Relaxed surfaces of La3GeCl3 (I4132)

Miller indices refer to the conventional cell with roughly a = 11.9 Å. A slab's termination, or an adsorbate's site, needn't be the most stable one. Unless it was free, the lattice is the bulk crystal's, which may come from another functional.

A (110) slab with C added as an adsorbate (1 C, 12 Cl, 4 Ge and 12 La atoms), relaxed in RPBE with the first 18 atoms held:
29
Lattice="10.607 0 0 -3.5357 10.0004 0 0 0 24.3442" pbc="T T F"
Cl 6.761 8.716 6.323
Cl 2.524 3.557 6.563
La 0.872 1.193 6.93
Cl 9.713 2.52 8.746
Cl 6.141 5 8.749
Ge -0.866 9.944 8.689
La 4.18 2.521 8.874
La 1.031 4.94 8.932
Cl 2.683 7.417 8.89
La 7.852 7.651 8.89
Cl 6.195 1.293 10.767
Ge -0.888 6.283 10.772
La 0.801 8.707 10.815
La 1.035 1.302 10.916
La 7.953 3.91 10.928
La 4.407 6.158 11.029
Ge 2.684 3.758 11.072
Cl 6.225 8.772 11.077
Cl 9.579 1.912 12.971
La 4.578 2.415 12.963
La 0.525 4.937 13.017
Cl 2.448 7.34 12.965
La 8.008 7.33 12.974
Cl -0.824 9.932 13.099
Ge 6.244 4.939 13.172
C 8.392 5.007 13.247
La 8.13 3.432 14.963
Cl 5.976 1.537 15.349
Cl 0.142 4.163 15.859

A (110) slab with C added as an adsorbate (1 C, 12 Cl, 4 Ge and 12 La atoms), relaxed in RPBE with the first 18 atoms held:
29
Lattice="10.607 0 0 -3.5357 10.0004 0 0 0 24.3442" pbc="T T F"
Cl 6.761 8.716 6.323
Cl 2.524 3.557 6.563
La 0.872 1.193 6.93
Cl 9.713 2.52 8.746
Cl 6.141 5 8.749
Ge -0.866 9.944 8.689
La 4.18 2.521 8.874
La 1.031 4.94 8.932
Cl 2.683 7.417 8.89
La 7.852 7.651 8.89
Cl 6.195 1.293 10.767
Ge -0.888 6.283 10.772
La 0.801 8.707 10.815
La 1.035 1.302 10.916
La 7.953 3.91 10.928
La 4.407 6.158 11.029
Ge 2.684 3.758 11.072
Cl 6.225 8.772 11.077
La 0.885 5.195 12.928
Cl 2.637 7.579 12.931
C 7.004 3.422 13.039
La -2.43 7.446 12.985
Cl 2.797 0.025 13.058
La 4.815 2.585 13.105
Ge 6.153 5.284 13.258
Cl -0.227 2.558 13.729
La 7.959 3.704 15.039
Cl -0.903 6.174 15.197
Cl 5.692 2.233 15.926

A (110) slab with C added as an adsorbate (1 C, 12 Cl, 4 Ge and 12 La atoms), relaxed in RPBE with the first 18 atoms held:
29
Lattice="10.607 0 0 -3.5357 10.0004 0 0 0 24.3442" pbc="T T F"
Cl 6.761 8.716 6.323
Cl 2.524 3.557 6.563
La 0.872 1.193 6.93
Cl 9.713 2.52 8.746
Cl 6.141 5 8.749
Ge -0.866 9.944 8.689
La 4.18 2.521 8.874
La 1.031 4.94 8.932
Cl 2.683 7.417 8.89
La 7.852 7.651 8.89
Cl 6.195 1.293 10.767
Ge -0.888 6.283 10.772
La 0.801 8.707 10.815
La 1.035 1.302 10.916
La 7.953 3.91 10.928
La 4.407 6.158 11.029
Ge 2.684 3.758 11.072
Cl 6.225 8.772 11.077
C 6.541 4.682 12.663
La 0.864 5.163 12.924
Cl 2.476 7.612 12.903
La 4.707 2.745 12.966
La 7.74 7.08 12.963
Cl -0.907 9.933 13.002
Cl -0.897 2.639 13.106
Ge 5.285 5.584 14.035
La 7.591 3.92 14.802
Cl -1.053 6.061 15.145
Cl 6.164 1.547 15.227

A (110) slab (12 Cl, 4 Ge and 12 La atoms), relaxed in RPBE with the first 18 atoms held:
28
Lattice="10.607 0 0 -3.5357 10.0004 0 0 0 24.3442" pbc="T T F"
Cl 6.761 8.716 6.323
Cl 2.524 3.557 6.563
La 0.872 1.193 6.93
Cl 9.713 2.52 8.746
Cl 6.141 5 8.749
Ge -0.866 9.944 8.689
La 4.18 2.521 8.874
La 1.031 4.94 8.932
Cl 2.683 7.417 8.89
La 7.852 7.651 8.89
Cl 6.195 1.293 10.767
Ge -0.888 6.283 10.772
La 0.801 8.707 10.815
La 1.035 1.302 10.916
La 7.953 3.91 10.928
La 4.407 6.158 11.029
Ge 2.684 3.758 11.072
Cl 6.225 8.772 11.077
La 0.777 5.115 12.913
La 4.596 2.453 12.955
La -2.552 7.282 12.971
Cl 2.562 7.5 12.957
Cl -0.859 2.492 13.114
Cl -0.873 9.96 13.092
Ge 6.13 4.999 13.153
La 7.902 3.72 14.919
Cl -1.024 6.066 15.284
Cl 5.95 1.795 15.536
